Relaxed structures from a DFT study of an O vacancy near the interface of amorphous HfO2 on monolayer WS2

They can include metastable forms and reference structures, such as a clean host or a free molecule. Learned potentials proposed many of the starting structures, and made any amorphous part.

A reaction's end (H9Hf46O95S32W16, charge +1), relaxed in r2SCAN+rVV10:
198
Lattice="12.6808 0 0 0 10.9819 0 0 0 19.6542" pbc="T T T"
S 1.417 1.386 1.526
S 4.566 1.392 1.533
S 7.731 1.385 1.498
S 10.932 1.39 1.522
S 6.146 4.126 1.515
S 9.344 4.111 1.505
S 12.523 4.117 1.517
S 1.424 6.868 1.514
S 4.555 6.891 1.55
S 7.734 6.872 1.49
S 10.931 6.856 1.475
S 3.009 9.634 1.519
S 6.153 9.632 1.53
S 9.342 9.641 1.498
S 12.533 9.628 1.479
S 2.992 4.126 1.556
W 9.33 5.959 3.043
W 10.943 8.696 3.025
W 2.989 0.471 3.099
W 6.159 0.474 3.089
W 9.324 0.478 3.06
W 12.512 0.456 3.076
W 1.409 3.207 3.109
W 4.581 3.215 3.106
W 7.745 3.216 3.062
W 10.927 3.221 3.084
W 2.993 5.96 3.107
W 6.163 5.963 3.075
W 12.513 5.955 3.067
W 1.419 8.702 3.065
W 4.581 8.716 3.1
W 7.745 8.701 3.055
S 7.747 1.394 4.638
S 10.9 1.374 4.636
S 6.181 4.139 4.643
S 9.328 4.143 4.627
S 1.403 6.88 4.649
S 7.759 6.879 4.62
S 10.906 6.875 4.593
S 9.352 9.594 4.572
S 12.511 9.592 4.606
S 1.387 1.366 4.653
S 4.577 1.382 4.667
S 3.001 4.13 4.682
S 12.501 4.144 4.655
S 4.595 6.879 4.656
S 2.986 9.615 4.655
S 6.183 9.62 4.655
H 8.961 10.007 6.703
H 11.315 7.286 6.973
H 8.974 3.384 7.146
O 11.857 10.585 7.272
O 2.318 1.929 7.373
H 6.3 5.381 7.391
O 12.166 7.398 7.418
O 9.094 10.7 7.36
Hf 10.663 1.11 7.53
O 12.032 2.473 7.495
O 6.659 6.269 7.551
O 3.621 6.597 7.559
O 5.292 3.813 7.792
O 1.625 4.625 7.782
O 4.321 9.68 7.799
O 8.898 2.793 7.916
O 1.893 9.69 7.96
O 5.138 1.046 8.25
Hf 3.1 0.386 8.267
Hf 3.606 4.774 8.252
Hf 12.627 9.225 8.421
Hf 0.948 2.723 8.527
O 11.098 4.893 8.463
O 7.541 8.907 8.5
Hf 6.614 2.565 8.637
Hf 0.147 5.777 8.651
Hf 3.257 8.149 8.67
Hf 5.97 10.157 8.835
O 1.298 7.475 9.124
O 7.47 0.643 9.235
Hf 7.175 6.971 9.273
O 10.404 0.683 9.432
O 9.11 6.384 9.427
O 10.691 8.802 9.423
Hf 9.069 10.001 9.423
O 7.425 4.406 9.557
O 5.26 8.007 9.591
O 3.214 3.082 9.716
Hf 9.579 4.362 9.659
H 4.001 2.516 9.839
O 0.797 4.171 10.127
O 3.576 5.588 10.131
O 3.098 0.176 10.262
O 0.439 9.733 10.341
O 5.892 2.517 10.486
O 12.173 6.504 10.486
O 11.135 3.183 10.611
O 3.04 8.293 10.81
O 5.746 10.545 10.756
O 8.423 8.502 10.867
O 8.531 2.645 10.956
Hf 10.184 7.324 10.968
O 6.471 6.211 11.117
Hf 1.112 0.561 11.173
Hf 0.849 7.943 11.228
Hf 10.28 1.55 11.308
O 8.832 10.908 11.315
Hf 7.057 1.042 11.419
O 10.213 5.311 11.426
Hf 4.582 6.918 11.361
Hf 2.756 4.084 11.539
Hf 6.771 4.153 11.56
Hf 12.153 4.675 11.72
Hf 3.974 10.166 11.824
O 1.442 5.576 12.04
O 1.771 2.309 12.136
O 11.61 8.269 12.134
O 12.01 0.764 12.189
O 4.798 4.354 12.243
O 5.204 8.6 12.478
O 2.04 10.289 12.494
Hf 8.233 9.299 12.776
O 4.525 0.624 12.999
O 6.813 2.447 13.001
O 8.127 4.691 13.027
O 9.264 7.397 13.011
O 1.471 7.941 13.085
O 3.717 6.59 13.222
O 7.104 10.886 13.181
O 9.768 1.718 13.28
O 12.279 3.589 13.416
O 9.924 9.848 13.534
O 2.723 4.081 13.681
O 12.142 6.171 13.695
Hf 1.74 6.136 14.072
Hf 11.028 7.974 14.093
Hf 11.136 0.396 14.158
Hf 1.306 2.606 14.196
O 5.984 6.003 14.218
Hf 8.499 3.037 14.28
Hf 5.843 0.904 14.437
Hf 8.028 6.302 14.406
Hf 5.023 7.827 14.363
O 7.177 8.339 14.411
Hf 1.58 9.508 14.413
Hf 4.596 4.536 14.471
O 12.221 9.634 14.559
O 1.717 0.58 14.706
O 3.515 9.11 14.88
O 4.744 2.541 15.11
Hf 11.523 4.803 15.226
O 9.964 6.195 15.168
O 12.418 1.772 15.375
O 0.902 4.591 15.366
O 1.3 7.588 15.429
O 7.479 1.808 15.512
O 10.148 3.283 15.469
O 7.781 4.547 15.51
O 3.365 5.82 15.537
O 5.674 10.291 15.64
O 10.147 0.567 15.828
O 9.917 8.733 15.894
O 2.24 2.635 16.137
O 5.214 7.816 16.4
O 11.951 6.56 16.477
O 7.825 6.95 16.488
O 5.26 4.529 16.6
Hf 7.053 8.912 16.621
O 1.612 9.706 16.691
Hf 1.26 0.751 16.762
Hf 3.863 9.534 16.885
Hf 11.19 2.107 17.069
Hf 4.215 2.501 17.096
Hf 10.13 7.136 17.14
O 8.05 10.552 17.148
O 11.789 4.1 17.198
O 3.325 0.567 17.316
Hf 1.199 4.019 17.336
Hf 7.179 5.09 17.338
Hf 0.786 7.762 17.306
O 12.037 0.151 17.436
Hf 10.225 10.206 17.381
Hf 7.724 1.581 17.485
Hf 3.777 6.018 17.492
O 3.034 7.941 17.844
O 5.783 1.594 17.901
O 1.595 5.954 17.9
O 0.526 2.24 18.047
O 11.556 8.495 17.977
O 7.816 3.455 18.138
O 3.231 4.026 18.078
O 9.711 1.288 18.214
O 5.624 9.5 18.154
O 9.131 5.684 18.256
O 8.888 8.538 18.261
O 5.659 6.089 18.535
H 5.809 10.381 18.517
H 9.507 4.899 18.673
H 5.83 6.851 19.101
H 8.762 8.374 19.202

A reaction's end (H9Hf46O95S32W16, charge +1), relaxed in r2SCAN+rVV10:
198
Lattice="12.6808 0 0 0 10.9819 0 0 0 19.6542" pbc="T T T"
S 1.431 1.497 1.516
S 4.585 1.503 1.525
S 7.748 1.495 1.498
S 10.947 1.498 1.525
S 3.008 4.236 1.548
S 6.169 4.231 1.517
S 9.359 4.212 1.513
S 12.532 4.221 1.514
S 1.437 6.974 1.501
S 4.577 6.998 1.539
S 7.75 6.975 1.488
S 10.943 6.958 1.467
S 3.027 9.743 1.504
S 6.173 9.749 1.524
S 12.546 9.741 1.47
S 9.356 9.751 1.485
W 9.348 6.064 3.042
W 1.436 8.809 3.05
W 7.763 8.81 3.048
W 10.956 8.802 3.013
W 3.004 0.585 3.086
W 6.177 0.588 3.088
W 9.336 0.584 3.058
W 12.534 0.568 3.073
W 1.423 3.315 3.1
W 4.596 3.324 3.098
W 7.761 3.32 3.07
W 10.942 3.326 3.09
W 3.01 6.071 3.096
W 6.177 6.07 3.074
W 12.527 6.063 3.059
W 4.6 8.823 3.085
S 7.764 1.498 4.644
S 10.914 1.473 4.643
S 6.191 4.246 4.644
S 9.345 4.25 4.634
S 1.418 6.992 4.638
S 4.606 6.99 4.649
S 7.775 6.989 4.615
S 10.924 6.985 4.585
S 3.008 9.727 4.63
S 6.197 9.728 4.647
S 9.371 9.698 4.564
S 12.527 9.696 4.59
S 1.412 1.48 4.651
S 4.587 1.492 4.66
S 3.015 4.24 4.671
S 12.52 4.254 4.652
H 8.955 10.05 6.708
H 11.144 7.058 7.138
H 1.936 10.142 7.061
H 9.058 3.403 7.169
O 11.856 10.599 7.278
H 6.305 5.382 7.351
O 12.032 7.28 7.446
O 9.095 10.719 7.389
O 2.256 1.545 7.524
O 12.044 2.483 7.498
O 6.69 6.25 7.538
O 1.687 9.304 7.474
Hf 10.671 1.127 7.571
O 3.648 6.661 7.671
O 1.659 4.619 7.783
O 8.948 2.807 7.931
O 5.297 3.787 7.881
O 5.525 1.091 7.986
O 4.038 10.072 8.243
Hf 3.622 4.809 8.331
Hf 12.451 9.122 8.362
Hf 0.976 2.695 8.527
O 11.086 4.901 8.486
O 7.554 8.874 8.501
Hf 6.777 2.628 8.643
Hf 3.155 8.274 8.639
Hf 0.169 5.734 8.723
Hf 3.662 1.196 8.779
Hf 5.978 10.124 8.808
O 1.246 7.521 9.132
O 7.509 0.561 9.324
Hf 7.185 6.926 9.28
O 10.665 8.774 9.423
O 10.394 0.669 9.465
O 9.133 6.415 9.45
O 5.277 8.045 9.519
Hf 9.041 9.998 9.454
O 3.117 3.042 9.6
O 7.463 4.464 9.576
Hf 9.616 4.389 9.706
O 0.675 4.183 10.072
O 3.603 5.507 10.228
O 0.434 9.824 10.166
O 5.918 2.481 10.43
O 2.991 0.35 10.453
O 12.217 6.54 10.568
O 11.087 3.188 10.686
O 3.019 8.35 10.741
O 5.58 10.643 10.681
O 8.489 2.616 10.927
O 8.406 8.488 10.895
Hf 10.198 7.318 11.007
O 6.408 6.181 11.115
Hf 1.013 0.609 11.163
Hf 0.815 8.108 11.221
Hf 10.255 1.54 11.34
Hf 4.561 7.008 11.287
Hf 7.046 0.998 11.408
O 8.838 10.878 11.375
Hf 2.872 3.945 11.542
O 10.226 5.332 11.451
Hf 6.771 4.112 11.576
Hf 12.18 4.662 11.766
Hf 3.888 10.197 11.888
O 1.484 5.331 12.097
O 11.954 0.728 12.231
O 1.732 2.278 12.159
O 11.601 8.35 12.152
O 4.84 4.145 12.311
O 1.879 10.137 12.426
O 5.154 8.619 12.473
Hf 8.23 9.262 12.804
O 6.825 2.372 13.008
O 8.131 4.637 13.03
O 9.271 7.364 13.027
O 1.475 7.823 13.044
O 4.402 0.597 13.114
O 3.736 6.522 13.12
O 6.994 10.791 13.125
O 9.738 1.674 13.309
O 12.245 3.528 13.454
O 9.894 9.811 13.603
O 2.783 3.967 13.738
O 12.117 6.117 13.652
Hf 1.785 6.045 14.042
Hf 11.024 7.923 14.127
Hf 11.118 0.35 14.19
Hf 1.296 2.557 14.209
O 5.986 5.934 14.196
Hf 8.487 2.986 14.312
Hf 4.993 7.734 14.332
Hf 8.018 6.254 14.412
O 7.149 8.281 14.4
Hf 1.554 9.419 14.397
Hf 5.841 0.844 14.453
Hf 4.635 4.432 14.491
O 12.205 9.578 14.595
O 1.682 0.505 14.684
O 3.511 9.07 14.837
O 4.769 2.463 15.171
Hf 11.522 4.746 15.209
O 9.946 6.123 15.172
O 12.407 1.715 15.401
O 0.913 4.541 15.36
O 1.313 7.517 15.395
O 7.476 1.736 15.531
O 10.134 3.234 15.495
O 7.745 4.497 15.515
O 3.423 5.82 15.482
O 5.672 10.26 15.674
O 10.13 0.521 15.862
O 9.902 8.67 15.911
O 2.227 2.556 16.15
O 11.944 6.542 16.408
O 5.201 7.768 16.363
O 7.812 6.898 16.49
O 5.251 4.48 16.618
Hf 7.036 8.854 16.62
O 1.608 9.639 16.668
Hf 1.239 0.683 16.753
Hf 3.856 9.476 16.86
Hf 11.178 2.059 17.092
Hf 4.202 2.419 17.132
Hf 10.131 7.074 17.146
O 11.787 4.066 17.192
O 8.04 10.483 17.172
O 3.31 0.497 17.323
Hf 1.191 3.955 17.334
Hf 0.787 7.706 17.277
O 12.028 0.087 17.45
Hf 7.166 5.041 17.352
Hf 10.216 10.147 17.409
Hf 7.716 1.515 17.512
Hf 3.772 5.965 17.468
O 3.032 7.884 17.82
O 5.778 1.539 17.943
O 1.589 5.899 17.866
O 0.502 2.182 18.048
O 11.567 8.422 17.976
O 7.816 3.401 18.13
O 3.217 3.973 18.069
O 9.703 1.225 18.241
O 5.609 9.391 18.159
O 9.114 5.638 18.265
O 8.909 8.476 18.284
O 5.637 6.062 18.528
H 5.803 10.245 18.575
H 9.482 4.857 18.697
H 5.794 6.832 19.087
H 8.775 8.272 19.215

A reaction's end (H9Hf46O95S32W16, charge +1), relaxed in r2SCAN+rVV10:
198
Lattice="12.6808 0 0 0 10.9819 0 0 0 19.6542" pbc="T T T"
S 1.341 1.415 1.523
S 4.495 1.42 1.529
S 7.664 1.416 1.504
S 10.859 1.422 1.531
S 9.272 4.141 1.512
S 12.445 4.148 1.516
S 2.918 4.157 1.547
S 6.079 4.155 1.513
S 1.349 6.901 1.509
S 4.486 6.92 1.54
S 7.665 6.903 1.489
S 10.856 6.888 1.478
S 2.933 9.664 1.515
S 6.08 9.666 1.53
S 9.268 9.677 1.502
S 12.456 9.661 1.482
W 9.258 5.99 3.046
W 10.868 8.728 3.029
W 2.916 0.502 3.095
W 6.087 0.506 3.09
W 9.254 0.51 3.07
W 12.439 0.488 3.08
W 1.336 3.239 3.102
W 4.508 3.246 3.097
W 7.673 3.247 3.067
W 10.856 3.252 3.091
W 2.922 5.991 3.098
W 6.091 5.994 3.071
W 12.44 5.988 3.066
W 1.345 8.733 3.064
W 4.507 8.744 3.095
W 7.671 8.732 3.055
S 1.317 1.4 4.649
S 7.673 1.424 4.645
S 10.833 1.406 4.648
S 6.103 4.171 4.64
S 9.255 4.175 4.633
S 1.335 6.909 4.643
S 7.684 6.91 4.619
S 10.835 6.905 4.596
S 9.275 9.623 4.577
S 12.436 9.623 4.609
S 4.503 1.415 4.662
S 2.93 4.161 4.671
S 12.433 4.177 4.653
S 4.519 6.908 4.651
S 2.914 9.646 4.651
S 6.108 9.649 4.652
H 9.049 10.058 6.702
H 11.296 7.378 6.946
H 8.991 3.408 7.173
O 2.288 1.811 7.347
O 11.963 10.709 7.321
H 6.286 5.396 7.385
O 12.158 7.476 7.372
O 9.186 10.731 7.379
O 12.047 2.587 7.481
O 6.686 6.266 7.544
Hf 10.711 1.193 7.576
O 3.607 6.585 7.624
O 1.588 4.701 7.664
O 5.309 3.826 7.816
O 4.382 9.695 7.772
O 8.918 2.808 7.937
O 1.951 9.772 8.004
O 5.253 1.031 8.167
Hf 3.268 0.433 8.27
Hf 3.61 4.726 8.319
Hf 1.037 2.876 8.441
O 11.021 4.99 8.397
Hf 12.668 9.26 8.389
O 7.622 8.892 8.495
Hf 0.103 5.819 8.625
Hf 3.267 8.185 8.643
Hf 6.632 2.579 8.652
Hf 6.052 10.12 8.806
O 1.298 7.517 9.097
O 7.516 0.628 9.255
Hf 7.201 6.945 9.275
O 10.743 8.828 9.423
Hf 9.129 10.022 9.435
O 10.455 0.717 9.469
O 9.129 6.43 9.454
H 0.664 1.31 9.566
O 2.944 3.17 9.596
O 7.461 4.443 9.569
O 5.314 8.045 9.576
Hf 9.607 4.4 9.658
O 0.586 4.266 9.976
O 3.696 5.547 10.185
O 3.014 0.254 10.253
O 0.443 9.787 10.317
O 5.943 2.522 10.492
O 12.2 6.563 10.498
O 11.107 3.201 10.639
O 5.709 10.586 10.702
O 3.066 8.325 10.765
O 8.459 8.534 10.884
O 8.533 2.644 10.988
Hf 10.22 7.35 10.981
O 6.484 6.213 11.141
Hf 0.857 8.008 11.202
Hf 1.114 0.534 11.295
Hf 10.284 1.572 11.35
Hf 4.615 6.977 11.336
O 8.869 10.92 11.341
Hf 7.082 1.038 11.411
O 10.246 5.347 11.421
Hf 2.925 3.99 11.485
Hf 6.823 4.142 11.575
Hf 12.188 4.69 11.709
Hf 4.006 10.201 11.795
O 1.518 5.416 12.013
O 1.768 2.304 12.118
O 12.015 0.751 12.247
O 11.641 8.309 12.158
O 4.869 4.234 12.298
O 5.189 8.639 12.489
O 2.038 10.231 12.486
Hf 8.269 9.293 12.792
O 4.497 0.618 13.022
O 6.85 2.409 13.025
O 8.174 4.666 13.044
O 9.294 7.391 13.02
O 1.51 7.887 13.048
O 7.076 10.843 13.148
O 3.76 6.559 13.168
O 9.787 1.697 13.324
O 12.288 3.564 13.412
O 12.172 6.141 13.65
O 9.946 9.835 13.573
O 2.787 4.016 13.709
Hf 1.796 6.076 14.021
Hf 11.058 7.941 14.109
Hf 11.157 0.371 14.199
Hf 1.321 2.604 14.193
O 6.011 5.974 14.214
Hf 8.516 3.013 14.31
Hf 5.869 0.881 14.437
Hf 8.048 6.282 14.407
Hf 5.037 7.786 14.355
O 7.188 8.316 14.402
Hf 1.6 9.447 14.421
Hf 4.642 4.478 14.481
O 12.244 9.596 14.593
O 1.702 0.544 14.683
O 3.546 9.099 14.872
O 4.777 2.496 15.144
Hf 11.551 4.775 15.198
O 9.982 6.158 15.159
O 0.934 4.566 15.349
O 12.433 1.763 15.395
O 1.358 7.538 15.397
O 7.496 1.77 15.535
O 10.166 3.267 15.493
O 7.785 4.526 15.521
O 3.421 5.818 15.505
O 5.708 10.285 15.657
O 10.157 0.55 15.859
O 9.918 8.71 15.909
O 2.255 2.595 16.14
O 11.974 6.578 16.395
O 5.242 7.799 16.383
O 7.848 6.928 16.488
O 5.279 4.5 16.616
Hf 7.081 8.891 16.615
Hf 1.268 0.724 16.75
O 1.63 9.673 16.669
Hf 3.892 9.51 16.879
Hf 11.205 2.098 17.086
Hf 4.231 2.461 17.117
Hf 10.156 7.106 17.134
O 11.815 4.105 17.187
O 8.071 10.523 17.187
O 3.335 0.533 17.318
Hf 1.219 3.991 17.326
Hf 7.194 5.072 17.349
Hf 0.813 7.735 17.272
O 12.056 0.125 17.444
Hf 10.244 10.18 17.403
Hf 7.737 1.553 17.512
Hf 3.796 5.991 17.474
O 3.059 7.915 17.826
O 5.797 1.568 17.936
O 1.61 5.931 17.873
O 0.532 2.221 18.045
O 11.59 8.452 17.971
O 7.828 3.435 18.147
O 3.243 4.003 18.073
O 9.73 1.273 18.236
O 5.651 9.445 18.156
O 9.15 5.662 18.257
O 8.93 8.502 18.276
O 5.666 6.089 18.532
H 5.843 10.312 18.548
H 9.521 4.877 18.677
H 5.83 6.877 19.064
H 8.797 8.312 19.211

A reaction's end (H9Hf46O95S32W16, charge +1), relaxed in r2SCAN+rVV10:
198
Lattice="12.6808 0 0 0 10.9819 0 0 0 19.6542" pbc="T T T"
S 1.367 1.417 1.523
S 4.52 1.422 1.529
S 7.688 1.417 1.501
S 10.884 1.423 1.529
S 9.298 4.142 1.511
S 12.472 4.148 1.518
S 2.944 4.157 1.549
S 6.103 4.156 1.514
S 1.375 6.899 1.51
S 4.511 6.921 1.542
S 7.691 6.903 1.489
S 10.883 6.887 1.478
S 2.961 9.665 1.515
S 6.107 9.666 1.53
S 9.295 9.676 1.5
S 12.483 9.661 1.478
W 9.283 5.99 3.047
W 10.895 8.728 3.027
W 2.941 0.503 3.095
W 6.113 0.506 3.088
W 9.279 0.51 3.068
W 12.465 0.487 3.077
W 1.361 3.239 3.106
W 4.533 3.247 3.1
W 7.699 3.248 3.066
W 10.881 3.252 3.091
W 2.948 5.991 3.101
W 6.116 5.994 3.072
W 12.466 5.987 3.068
W 1.371 8.733 3.061
W 4.534 8.746 3.095
W 7.698 8.733 3.054
S 1.34 1.399 4.648
S 7.698 1.425 4.642
S 10.858 1.405 4.647
S 6.13 4.172 4.641
S 9.28 4.175 4.633
S 1.36 6.91 4.645
S 7.71 6.912 4.619
S 10.86 6.907 4.596
S 9.303 9.624 4.575
S 12.464 9.622 4.605
S 4.529 1.414 4.663
S 2.954 4.161 4.675
S 12.458 4.175 4.657
S 4.546 6.91 4.652
S 2.939 9.647 4.65
S 6.135 9.651 4.652
H 8.999 10.034 6.71
H 11.313 7.333 6.962
H 8.966 3.364 7.16
O 2.342 1.909 7.305
O 11.887 10.612 7.284
H 6.273 5.361 7.367
O 12.167 7.432 7.404
O 9.126 10.716 7.38
O 6.694 6.224 7.517
Hf 10.693 1.141 7.566
O 12.064 2.497 7.552
O 3.625 6.522 7.6
O 1.602 4.624 7.728
O 5.302 3.781 7.786
O 4.337 9.657 7.777
O 8.911 2.779 7.936
O 1.923 9.717 7.999
Hf 3.136 0.406 8.189
O 5.165 1.002 8.218
Hf 3.588 4.66 8.301
O 11.045 4.932 8.399
Hf 12.634 9.236 8.418
O 7.573 8.88 8.492
Hf 1.018 2.738 8.56
Hf 0.128 5.761 8.62
Hf 3.272 8.113 8.632
Hf 6.591 2.538 8.659
Hf 5.988 10.105 8.826
O 1.31 7.466 9.112
Hf 7.188 6.923 9.244
O 7.465 0.606 9.26
O 9.122 6.405 9.422
O 10.716 8.821 9.429
Hf 9.078 10.002 9.431
O 10.414 0.684 9.46
O 7.436 4.403 9.56
Hf 9.591 4.378 9.63
O 5.3 7.99 9.555
O 3.048 3.117 9.675
O 0.652 4.215 10.047
O 3.626 5.579 10.156
O 3.24 0.413 10.333
O 0.471 9.74 10.342
H 3.58 1.337 10.415
O 5.902 2.49 10.509
O 12.168 6.525 10.466
O 11.088 3.188 10.621
O 3.093 8.362 10.761
O 5.721 10.504 10.751
O 8.438 8.507 10.879
O 8.496 2.625 10.987
Hf 10.199 7.332 10.966
O 6.484 6.189 11.115
Hf 1.041 0.567 11.221
Hf 0.858 7.936 11.202
Hf 10.239 1.563 11.323
Hf 4.619 6.94 11.317
O 8.826 10.902 11.336
Hf 7.038 1.013 11.436
O 10.214 5.327 11.412
Hf 2.848 4.049 11.475
Hf 6.807 4.125 11.569
Hf 12.153 4.685 11.706
Hf 4.039 10.128 11.921
O 1.462 5.518 12.004
O 1.771 2.3 12.12
O 11.635 8.271 12.137
O 11.987 0.768 12.202
O 4.837 4.259 12.267
O 5.239 8.578 12.512
O 2.07 10.292 12.453
Hf 8.245 9.277 12.788
O 4.569 0.645 13
O 6.84 2.42 13.037
O 8.163 4.668 13.04
O 9.281 7.387 13.021
O 1.52 7.929 13.044
O 3.732 6.553 13.14
O 7.099 10.848 13.198
O 9.773 1.703 13.306
O 12.286 3.581 13.41
O 9.937 9.833 13.545
O 2.748 4.058 13.688
O 12.163 6.161 13.664
Hf 1.771 6.109 14.022
Hf 11.048 7.957 14.095
Hf 11.138 0.38 14.177
Hf 1.318 2.609 14.179
O 6.009 5.943 14.19
Hf 8.517 3.027 14.303
Hf 4.619 4.475 14.449
Hf 8.044 6.285 14.412
Hf 5.005 7.725 14.371
O 7.169 8.307 14.418
Hf 1.601 9.493 14.389
Hf 5.89 0.901 14.47
O 12.243 9.62 14.553
O 1.724 0.573 14.677
O 3.559 9.127 14.822
O 4.758 2.508 15.13
Hf 11.549 4.794 15.205
O 9.979 6.173 15.164
O 12.431 1.763 15.374
O 0.932 4.594 15.354
O 1.347 7.576 15.386
O 7.5 1.795 15.549
O 10.173 3.274 15.478
O 7.799 4.535 15.528
O 3.448 5.878 15.474
O 5.694 10.313 15.688
O 10.154 0.554 15.842
O 9.923 8.721 15.899
O 2.251 2.623 16.132
O 11.975 6.584 16.414
O 5.227 7.804 16.388
O 7.837 6.935 16.494
O 5.273 4.512 16.599
Hf 7.071 8.898 16.615
O 1.638 9.7 16.643
Hf 1.27 0.745 16.741
Hf 3.889 9.542 16.856
Hf 11.205 2.106 17.071
Hf 4.227 2.492 17.112
Hf 10.156 7.121 17.134
O 11.809 4.112 17.186
O 8.065 10.533 17.177
O 3.334 0.557 17.311
Hf 1.215 4.012 17.323
Hf 7.191 5.077 17.349
Hf 0.815 7.761 17.264
O 12.057 0.138 17.429
Hf 10.244 10.192 17.394
Hf 7.733 1.563 17.526
Hf 3.798 6.023 17.461
O 3.052 7.945 17.81
O 5.789 1.595 17.932
O 1.618 5.957 17.857
O 0.532 2.235 18.035
O 11.588 8.477 17.964
O 3.24 4.032 18.062
O 9.733 1.28 18.224
O 7.831 3.445 18.153
O 5.636 9.444 18.159
O 9.151 5.673 18.253
O 8.929 8.517 18.27
O 5.66 6.095 18.528
H 5.831 10.302 18.565
H 9.525 4.891 18.675
H 5.827 6.875 19.072
H 8.8 8.331 19.206

A reaction's end (H9Hf46O95S32W16, charge +1), relaxed in HSE06+D3(BJ):
198
Lattice="12.6808 0 0 0 10.9819 0 0 0 19.6542" pbc="T T T"
S 1.293 1.377 1.534
S 4.453 1.381 1.538
S 7.624 1.378 1.525
S 6.039 4.119 1.527
S 9.228 4.11 1.531
S 12.397 4.113 1.53
S 1.301 6.864 1.52
S 4.445 6.882 1.549
S 7.625 6.869 1.512
S 10.81 6.856 1.504
S 2.887 9.625 1.525
S 6.039 9.625 1.542
S 9.22 9.636 1.535
S 12.405 9.626 1.503
S 10.811 1.385 1.551
S 2.873 4.117 1.551
W 10.822 8.693 3.044
W 2.871 0.465 3.089
W 6.043 0.466 3.088
W 9.209 0.474 3.081
W 12.396 0.453 3.084
W 1.291 3.202 3.097
W 4.463 3.208 3.09
W 7.629 3.21 3.071
W 10.811 3.218 3.094
W 2.876 5.953 3.09
W 6.046 5.955 3.073
W 9.213 5.955 3.058
W 12.396 5.952 3.068
W 1.299 8.697 3.063
W 4.462 8.707 3.09
W 7.624 8.694 3.066
S 1.28 1.366 4.635
S 4.457 1.378 4.642
S 7.624 1.387 4.634
S 10.794 1.375 4.636
S 2.884 4.124 4.647
S 6.053 4.132 4.626
S 9.21 4.136 4.626
S 12.394 4.14 4.638
S 1.294 6.872 4.626
S 4.469 6.87 4.633
S 7.635 6.871 4.614
S 10.795 6.868 4.595
S 2.869 9.609 4.632
S 6.055 9.613 4.639
S 9.226 9.588 4.58
S 12.397 9.59 4.602
H 9.074 10.072 6.694
H 11.336 7.397 6.899
H 8.98 3.416 7.156
O 11.959 10.723 7.308
O 2.289 1.836 7.353
H 6.29 5.413 7.407
O 12.177 7.501 7.354
O 9.191 10.738 7.376
O 12.042 2.597 7.486
O 6.712 6.272 7.55
Hf 10.713 1.204 7.57
O 1.592 4.724 7.674
O 3.603 6.598 7.653
O 5.31 3.853 7.84
O 4.382 9.723 7.78
O 8.913 2.823 7.918
O 1.953 9.799 7.995
O 5.256 1.052 8.167
Hf 3.267 0.458 8.267
Hf 3.609 4.742 8.345
Hf 1.033 2.903 8.439
O 11.018 5.032 8.391
Hf 12.67 9.284 8.38
O 7.622 8.916 8.509
Hf 0.103 5.847 8.627
Hf 3.262 8.215 8.636
Hf 6.636 2.602 8.658
Hf 6.055 10.15 8.804
O 1.289 7.556 9.097
O 7.517 0.642 9.257
Hf 7.206 6.971 9.274
O 10.751 8.84 9.417
Hf 9.138 10.036 9.434
O 10.455 0.731 9.463
O 9.125 6.446 9.467
H 0.673 1.331 9.566
O 2.925 3.195 9.611
O 7.483 4.436 9.579
O 5.318 8.06 9.569
Hf 9.623 4.424 9.654
O 0.551 4.288 9.954
O 3.714 5.539 10.216
O 3.019 0.271 10.252
O 0.444 9.822 10.306
O 5.958 2.536 10.499
O 12.226 6.585 10.508
O 11.097 3.22 10.647
O 3.074 8.341 10.746
O 5.712 10.599 10.698
O 8.484 8.552 10.89
O 8.537 2.645 11.004
Hf 10.236 7.365 10.976
O 6.479 6.218 11.123
Hf 0.861 8.053 11.199
Hf 1.127 0.556 11.293
Hf 10.289 1.584 11.348
Hf 4.621 7.003 11.323
O 8.878 10.932 11.337
Hf 7.092 1.048 11.412
O 10.265 5.369 11.412
Hf 2.966 3.985 11.517
Hf 6.842 4.148 11.583
Hf 12.202 4.703 11.709
Hf 4.016 10.223 11.796
O 1.534 5.377 12.025
O 1.794 2.307 12.132
O 12.026 0.773 12.238
O 11.653 8.328 12.151
O 4.902 4.218 12.327
O 5.176 8.65 12.49
O 2.042 10.231 12.471
Hf 8.291 9.308 12.794
O 4.519 0.634 13.016
O 6.874 2.412 13.032
O 9.309 7.41 13.023
O 1.534 7.884 13.034
O 8.186 4.678 13.054
O 7.085 10.848 13.138
O 3.784 6.551 13.158
O 9.806 1.71 13.322
O 12.309 3.58 13.412
O 9.963 9.849 13.573
O 2.813 4.018 13.723
O 12.189 6.154 13.655
Hf 1.812 6.08 14.013
Hf 11.072 7.962 14.098
Hf 11.178 0.385 14.188
Hf 1.336 2.615 14.195
O 6.032 5.987 14.22
Hf 8.54 3.026 14.313
Hf 5.047 7.787 14.348
Hf 5.891 0.899 14.429
Hf 8.07 6.298 14.419
O 7.199 8.325 14.396
Hf 1.614 9.449 14.413
Hf 4.664 4.493 14.489
O 12.265 9.614 14.562
O 1.711 0.545 14.679
O 3.559 9.101 14.867
O 4.801 2.505 15.154
Hf 11.574 4.79 15.202
O 10.01 6.186 15.163
O 0.955 4.567 15.346
O 12.453 1.769 15.388
O 1.347 7.547 15.382
O 7.517 1.784 15.534
O 10.19 3.284 15.483
O 7.813 4.547 15.527
O 3.441 5.84 15.498
O 5.723 10.302 15.649
O 10.186 0.56 15.851
O 9.984 8.716 15.906
O 2.27 2.593 16.137
O 11.999 6.543 16.442
O 5.25 7.821 16.378
O 7.863 6.957 16.495
O 5.295 4.52 16.612
Hf 7.071 8.915 16.607
Hf 1.289 0.725 16.741
O 1.651 9.675 16.657
Hf 3.898 9.509 16.872
Hf 11.231 2.097 17.078
Hf 4.248 2.454 17.118
Hf 10.192 7.121 17.143
O 11.842 4.087 17.181
O 8.092 10.524 17.176
O 3.348 0.536 17.316
Hf 1.237 3.987 17.322
Hf 0.839 7.727 17.269
O 12.077 0.135 17.44
Hf 7.216 5.086 17.351
Hf 10.272 10.189 17.389
Hf 7.757 1.559 17.51
Hf 3.809 5.987 17.472
O 3.068 7.915 17.819
O 5.817 1.571 17.936
O 1.644 5.924 17.873
O 0.56 2.217 18.038
O 11.638 8.455 17.967
O 7.836 3.441 18.136
O 3.262 3.998 18.062
O 5.653 9.483 18.147
O 9.747 1.277 18.221
O 9.17 5.671 18.253
O 9.004 8.527 18.289
O 5.676 6.08 18.537
H 5.83 10.363 18.504
H 9.536 4.889 18.673
H 5.838 6.818 19.128
H 8.9 8.396 19.232
